Relaxed structures: Cs3TaO2S2

Hydrostatic pressure was applied to Cs3TaO2S2. The atoms and the lattice relaxed at each pressure.

Cs3TaO2S2 (Imm2), relaxed in r2SCAN+D3(BJ):
{"group": "Imm2", "cell": {"a": 6.825, "b": 10.743, "c": 7.238}, "sites": [["Cs", "2a", 0, 0, 0.0402], ["Cs", "4d", 0, 0.2398, 0.4939], ["O", "4c", 0.2128, 0.5, 0.262], ["S", "4d", 0, 0.3182, 0.9388], ["Ta", "2b", 0, 0.5, 0.1142]]}

Cs3TaO2S2 (Imm2), at 0.5 GPa, relaxed in r2SCAN:
{"group": "Imm2", "cell": {"a": 6.815, "b": 10.731, "c": 7.236}, "sites": [["Cs", "2a", 0, 0, 0.0407], ["Cs", "4d", 0, 0.2388, 0.4945], ["O", "4c", 0.2134, 0.5, 0.2616], ["S", "4d", 0, 0.3181, 0.9384], ["Ta", "2b", 0, 0.5, 0.114]]}

Cs3TaO2S2 (Imm2), at 0.5 GPa, relaxed in PBEsol:
{"group": "Imm2", "cell": {"a": 6.644, "b": 10.613, "c": 7.392}, "sites": [["Cs", "2a", 0, 0, 0.0314], ["Cs", "4d", 0, 0.21, 0.5244], ["O", "4c", 0.2257, 0.5, 0.2449], ["S", "4d", 0, 0.3185, 0.9333], ["Ta", "2b", 0, 0.5, 0.1072]]}

Cs3TaO2S2 (Imm2), at 1 GPa, relaxed in r2SCAN:
{"group": "Imm2", "cell": {"a": 6.753, "b": 10.627, "c": 7.165}, "sites": [["Cs", "2a", 0, 0, 0.0477], ["Cs", "4d", 0, 0.2376, 0.4927], ["O", "4c", 0.2157, 0.5, 0.2624], ["S", "4d", 0, 0.3172, 0.936], ["Ta", "2b", 0, 0.5, 0.1139]]}

Cs3TaO2S2 (Imm2), at 1 GPa, relaxed in PBEsol:
{"group": "Imm2", "cell": {"a": 6.659, "b": 10.487, "c": 7.095}, "sites": [["Cs", "2a", 0, 0, 0.048], ["Cs", "4d", 0, 0.2355, 0.4947], ["O", "4c", 0.2196, 0.5, 0.2625], ["S", "4d", 0, 0.3152, 0.9342], ["Ta", "2b", 0, 0.5, 0.1129]]}

Cs3TaO2S2 (Imm2), at 1.5 GPa, relaxed in r2SCAN:
{"group": "Imm2", "cell": {"a": 6.7, "b": 10.533, "c": 7.108}, "sites": [["Cs", "2a", 0, 0, 0.0535], ["Cs", "4d", 0, 0.2371, 0.4911], ["O", "4c", 0.2177, 0.5, 0.2631], ["S", "4d", 0, 0.3164, 0.934], ["Ta", "2b", 0, 0.5, 0.1138]]}

Cs3TaO2S2 (Imm2), at 1.5 GPa, relaxed in PBEsol:
{"group": "Imm2", "cell": {"a": 6.607, "b": 10.394, "c": 7.032}, "sites": [["Cs", "2a", 0, 0, 0.0544], ["Cs", "4d", 0, 0.2358, 0.4922], ["O", "4c", 0.2214, 0.5, 0.2638], ["S", "4d", 0, 0.3143, 0.9322], ["Ta", "2b", 0, 0.5, 0.113]]}

Cs3TaO2S2 (Imm2), at 2 GPa, relaxed in r2SCAN:
{"group": "Imm2", "cell": {"a": 6.65, "b": 10.447, "c": 7.062}, "sites": [["Cs", "2a", 0, 0, 0.0583], ["Cs", "4d", 0, 0.2367, 0.4899], ["O", "4c", 0.2195, 0.5, 0.2637], ["S", "4d", 0, 0.3157, 0.9322], ["Ta", "2b", 0, 0.5, 0.1137]]}

Cs3TaO2S2 (Imm2), at 2 GPa, relaxed in PBEsol:
{"group": "Imm2", "cell": {"a": 6.561, "b": 10.308, "c": 6.982}, "sites": [["Cs", "2a", 0, 0, 0.0595], ["Cs", "4d", 0, 0.2359, 0.4904], ["O", "4c", 0.2231, 0.5, 0.2647], ["S", "4d", 0, 0.3135, 0.9305], ["Ta", "2b", 0, 0.5, 0.1131]]}

Cs3TaO2S2 (Imm2), at 2 GPa, relaxed in r2SCAN+D3(BJ):
{"group": "Imm2", "cell": {"a": 6.604, "b": 10.363, "c": 7.021}, "sites": [["Cs", "2a", 0, 0, 0.0627], ["Cs", "4d", 0, 0.2369, 0.4887], ["O", "4c", 0.2212, 0.5, 0.2643], ["S", "4d", 0, 0.3149, 0.9306], ["Ta", "2b", 0, 0.5, 0.1138]]}
